Relaxed structures from a DFT study of SiH2(NHtBu)2 adsorbed on bare α-Al2O3(0001)

They can include metastable forms and reference structures, such as a clean host or a free molecule. Learned potentials proposed many of the starting structures, and made any amorphous part.

A slab (Al56C8H22N2O84Si), relaxed in r2SCAN+rVV10 with the first 35 atoms held:
173
Lattice="12.5758 0 0 -6.2879 10.891 0 0 0 31" pbc="T T F"
Al 0.001 0 5
Al 8.085 1.556 5
Al 3.594 3.112 5
Al -0.897 4.668 5
Al 7.187 6.224 5
Al 2.696 7.78 5
Al -1.796 9.335 5
O 11.002 0.59 5.137
O 1.299 1.069 5.137
O 3.871 1.453 5.137
O 6.511 2.146 5.137
O 9.383 2.625 5.137
O -0.621 3.009 5.137
O 2.019 3.702 5.137
O 4.892 4.181 5.137
O 7.464 4.565 5.137
O -2.472 5.258 5.137
O 0.401 5.737 5.137
O 2.972 6.121 5.137
O 5.612 6.814 5.137
O -4.091 7.293 5.137
O -1.519 7.677 5.137
O 1.121 8.369 5.137
O 3.994 8.848 5.137
O 6.565 9.233 5.137
O -3.37 9.925 5.137
O -0.498 10.404 5.137
O 2.074 10.789 5.137
Al 5.391 1.038 6.002
Al 0.899 2.594 6.002
Al 8.984 4.149 6.002
Al 4.492 5.705 6.002
Al 0.001 7.261 6.002
Al -4.49 8.817 6.002
Al 3.594 10.373 6.002
Al 2.696 0.517 6.279
Al 10.778 2.074 6.281
Al 6.29 3.634 6.284
Al 1.799 5.19 6.283
Al -2.693 6.743 6.285
Al 5.39 8.296 6.287
Al 0.898 9.854 6.285
O 4.278 0.06 7.281
O 6.796 0.564 7.284
O 9.594 0.936 7.285
O -0.217 1.614 7.281
O 2.303 2.108 7.271
O 5.108 2.482 7.272
O 7.872 3.176 7.285
O 10.386 3.672 7.28
O 0.61 4.042 7.275
O 3.374 4.733 7.284
O 5.896 5.228 7.276
O 8.696 5.604 7.284
O -1.11 6.285 7.284
O 1.4 6.79 7.284
O 4.199 7.156 7.29
O 6.974 7.846 7.276
O -3.091 8.345 7.274
O -0.278 8.716 7.288
O 2.474 9.4 7.288
O 4.993 9.897 7.283
O -4.78 10.271 7.281
Al 8.086 1.561 8.183
Al 3.606 3.104 8.158
Al -0.895 4.667 8.166
Al 7.181 6.231 8.177
Al 2.69 7.784 8.181
Al -1.795 9.332 8.171
Al 6.287 10.883 8.18
Al 5.399 1.035 8.581
Al 0.891 2.572 8.561
Al 8.983 4.159 8.58
Al 4.494 5.707 8.613
Al -0.001 7.27 8.617
Al -4.49 8.82 8.576
Al 3.59 10.377 8.585
O 2.194 3.553 9.429
O 4.711 4.064 9.441
O 5.802 6.713 9.448
O -1.527 7.903 9.446
O 8.376 0.107 9.491
O 11.173 0.483 9.485
O 1.113 0.977 9.476
O 3.894 1.654 9.481
O 6.682 2.037 9.491
O 9.202 2.547 9.486
O -0.594 3.224 9.478
O 7.482 4.778 9.486
O -2.286 5.153 9.47
O 0.251 5.643 9.475
O 2.93 6.342 9.486
O 8.305 7.214 9.485
O 1.302 8.225 9.54
O 3.802 8.762 9.473
O 6.579 9.441 9.482
O -3.206 9.816 9.484
O -0.675 10.317 9.478
Al 1.829 5.103 10.341
Al 2.7 0.528 10.476
Al 10.787 2.095 10.477
Al 6.275 3.662 10.488
Al -2.678 6.759 10.462
Al 5.381 8.283 10.468
Al 0.897 9.842 10.499
Al 3.617 3.13 10.74
Al -0.875 4.713 10.747
Al -1.779 9.335 10.744
Al 0.002 0.008 10.762
Al 8.082 1.568 10.766
Al 7.165 6.226 10.764
Al 2.702 7.785 10.779
O 3.191 4.684 11.501
O 6.97 0.454 11.636
O 9.611 1.165 11.628
O -0.391 1.544 11.621
O 2.48 2.031 11.61
O 5.11 2.713 11.64
O 7.684 3.098 11.628
O -1.994 3.593 11.618
O 0.66 4.296 11.595
O 6.022 5.141 11.605
O 8.711 5.823 11.62
O -1.26 6.237 11.572
O 4.224 7.345 11.563
O 6.79 7.759 11.621
O -2.899 8.235 11.629
O -0.271 8.917 11.598
O 2.308 9.316 11.64
O 5.173 9.787 11.624
O -4.764 10.492 11.623
O -2.193 10.863 11.617
Al 5.391 1.048 11.715
Al 0.904 2.622 11.724
Al 8.992 4.161 11.715
Al -4.481 8.828 11.683
Al 3.603 10.394 11.734
Al 4.465 5.716 12.086
O 1.627 6.779 12.067
Al -0.133 7.338 12.231
H -1.619 5.261 13.746
Si 1.986 6.552 13.748
H 5.8 7.638 13.764
N 3.812 5.769 13.867
H 3.591 4.792 14.061
H 6.437 5.206 14.134
N 0.133 7.299 14.088
H -2.56 7.572 14.061
H 1.495 5.268 14.297
H 2.501 7.804 14.342
H 0.308 8.268 14.352
C 5.262 7.606 14.714
H 4.47 8.354 14.672
C -1.231 5.328 14.763
H -0.39 4.641 14.851
C 4.709 6.212 14.994
C -2.092 7.642 15.046
C 5.871 5.216 15.068
C -0.838 6.766 15.093
H -1.844 8.69 15.235
H 5.504 4.202 15.253
H -2.009 5.003 15.458
H 5.95 7.884 15.516
H -2.813 7.32 15.801
H 6.546 5.486 15.884
C 3.945 6.186 16.32
H 3.136 6.919 16.334
H 3.519 5.196 16.505
H 0.694 6.204 16.526
C -0.198 6.833 16.48
H 0.092 7.859 16.726
H 4.619 6.421 17.146
H -0.896 6.487 17.244

A slab (Al56C8H22N2O84Si), relaxed in r2SCAN+rVV10 with the first 35 atoms held:
173
Lattice="12.5758 0 0 -6.2879 10.891 0 0 0 31" pbc="T T F"
Al 0.001 0 5
Al 8.085 1.556 5
Al 3.594 3.112 5
Al -0.897 4.668 5
Al 7.187 6.224 5
Al 2.696 7.78 5
Al -1.796 9.335 5
O 11.002 0.59 5.137
O 1.299 1.069 5.137
O 3.871 1.453 5.137
O 6.511 2.146 5.137
O 9.383 2.625 5.137
O -0.621 3.009 5.137
O 2.019 3.702 5.137
O 4.892 4.181 5.137
O 7.464 4.565 5.137
O -2.472 5.258 5.137
O 0.401 5.737 5.137
O 2.972 6.121 5.137
O 5.612 6.814 5.137
O -4.091 7.293 5.137
O -1.519 7.677 5.137
O 1.121 8.369 5.137
O 3.994 8.848 5.137
O 6.565 9.233 5.137
O -3.37 9.925 5.137
O -0.498 10.404 5.137
O 2.074 10.789 5.137
Al 5.391 1.038 6.002
Al 0.899 2.594 6.002
Al 8.984 4.149 6.002
Al 4.492 5.705 6.002
Al 0.001 7.261 6.002
Al -4.49 8.817 6.002
Al 3.594 10.373 6.002
Al 2.695 0.521 6.284
Al 10.78 2.073 6.282
Al 6.288 3.63 6.284
Al 1.797 5.186 6.287
Al -2.692 6.741 6.285
Al 5.389 8.3 6.282
Al 0.902 9.854 6.286
O 4.272 0.057 7.292
O 6.782 0.562 7.279
O 9.589 0.935 7.276
O -0.212 1.624 7.268
O 2.302 2.115 7.281
O 5.096 2.491 7.286
O 7.864 3.174 7.281
O 10.38 3.677 7.276
O 0.612 4.052 7.282
O 3.382 4.731 7.278
O 5.896 5.226 7.284
O 8.693 5.606 7.285
O -1.109 6.287 7.288
O 1.407 6.787 7.295
O 4.206 7.151 7.279
O 6.975 7.836 7.282
O -3.084 8.341 7.289
O -0.283 8.714 7.291
O 2.477 9.395 7.282
O 4.999 9.891 7.275
O -4.775 10.264 7.274
Al -0.001 0.01 8.153
Al 8.08 1.551 8.173
Al 3.584 3.117 8.18
Al -0.898 4.662 8.178
Al 7.183 6.221 8.183
Al 2.708 7.783 8.188
Al -1.787 9.332 8.191
Al 5.382 1.038 8.58
Al 0.9 2.595 8.61
Al 8.984 4.151 8.571
Al 4.486 5.703 8.57
Al 0.014 7.26 8.586
Al -4.489 8.817 8.558
Al 3.589 10.373 8.607
O 11.191 0.489 9.429
O 8.352 0.115 9.457
O 1.108 0.959 9.457
O 3.877 1.657 9.489
O 6.664 2.029 9.488
O 9.189 2.539 9.468
O -0.621 3.223 9.458
O 2.205 3.599 9.461
O 4.704 4.102 9.495
O 7.485 4.771 9.487
O -2.304 5.146 9.48
O 0.224 5.646 9.501
O 2.998 6.315 9.505
O 5.779 6.69 9.482
O 8.301 7.217 9.495
O -1.49 7.884 9.491
O 1.298 8.259 9.512
O 3.804 8.735 9.451
O 6.599 9.425 9.475
O -3.223 9.8 9.513
O -0.689 10.322 9.502
Al 10.777 2.06 10.44
Al 2.665 0.541 10.491
Al 6.278 3.624 10.485
Al 1.792 5.166 10.501
Al -2.679 6.736 10.488
Al 5.376 8.309 10.46
Al 0.939 9.869 10.51
Al 12.559 0.012 10.711
Al 8.094 1.54 10.753
Al 3.55 3.101 10.764
Al -0.875 4.639 10.764
Al 7.184 6.227 10.773
Al 2.71 7.818 10.783
Al -1.781 9.344 10.78
Al -4.483 8.823 11.544
O 5.151 9.785 11.535
O 6.968 0.453 11.641
O 9.61 1.13 11.581
O -0.432 1.51 11.616
O 2.413 2.01 11.604
O 5.085 2.701 11.627
O 7.677 3.067 11.618
O -2.028 3.552 11.592
O 0.623 4.198 11.647
O 3.182 4.626 11.642
O 6.069 5.11 11.622
Al 4.487 5.699 11.608
O 8.709 5.814 11.623
O -1.285 6.174 11.627
O 1.591 6.678 11.644
O 4.226 7.367 11.623
O 6.781 7.757 11.615
O -2.901 8.225 11.623
O -0.255 8.928 11.641
O -4.803 10.489 11.649
O -2.213 10.867 11.638
Al 5.385 1.042 11.675
Al 8.971 4.149 11.652
Al 0.007 7.259 11.695
O 2.365 9.36 11.655
Al 0.861 2.555 12.106
Al 3.658 10.426 12.103
H 10.59 2.557 13.575
H 5.398 10.22 13.566
H 2.783 3.6 13.718
H 1.113 1.036 13.841
H 2.994 8.522 13.809
N 4.602 10.75 13.941
N 0.611 1.918 14.004
Si 11.413 1.563 14.249
H 4.664 8.086 14.167
H 3.275 2.015 14.319
H 0.569 4.562 14.373
C 2.771 2.945 14.592
C 3.761 8.535 14.587
H 2.028 10.655 14.686
C 1.355 2.678 15.095
C 4.032 9.946 15.104
C 0.628 4.002 15.31
H 3.346 3.429 15.384
H 3.409 7.91 15.41
C 2.725 10.606 15.528
H 11.213 1.733 15.707
H -0.383 3.855 15.698
H 9.17 0.726 15.909
H 5.971 9.42 15.915
H 1.177 4.604 16.036
H 1.897 0.886 16.189
C 5.029 9.857 16.258
H 2.256 10.019 16.319
C 1.426 1.855 16.378
H 5.235 10.826 16.708
H 0.443 1.686 16.815
H 4.627 9.206 17.036
H 2.035 2.381 17.115

The free adsorbate (C8H22N2Si), relaxed in r2SCAN+rVV10:
33
C8H22N2Si
Si -0.018 0.312 -1.676
H -0.705 -0.564 -2.665
H 0.548 1.509 -2.346
C -3.526 0.735 -0.537
C -2.216 0.436 0.201
C -2.029 -1.075 0.309
C -2.266 1.047 1.603
N -1.084 1.021 -0.529
H -4.386 0.322 -0.004
H -3.673 1.814 -0.632
H -3.501 0.307 -1.541
H -1.103 -1.318 0.83
H -2.863 -1.513 0.86
H -2.003 -1.541 -0.679
H -3.112 0.657 2.172
H -2.373 2.134 1.542
H -1.347 0.827 2.147
H -1.155 2.028 -0.581
C 2.616 1.022 -0.107
C 2.251 -0.46 -0.076
C 1.764 -0.834 1.329
C 3.48 -1.297 -0.432
N 1.207 -0.722 -1.074
H 2.968 1.314 -1.097
H 1.755 1.642 0.152
H 3.405 1.227 0.618
H 0.9 -0.225 1.599
H 1.469 -1.886 1.364
H 2.547 -0.676 2.074
H 3.846 -1.032 -1.425
H 3.232 -2.362 -0.432
H 4.282 -1.141 0.291
H 1.09 -1.707 -1.259
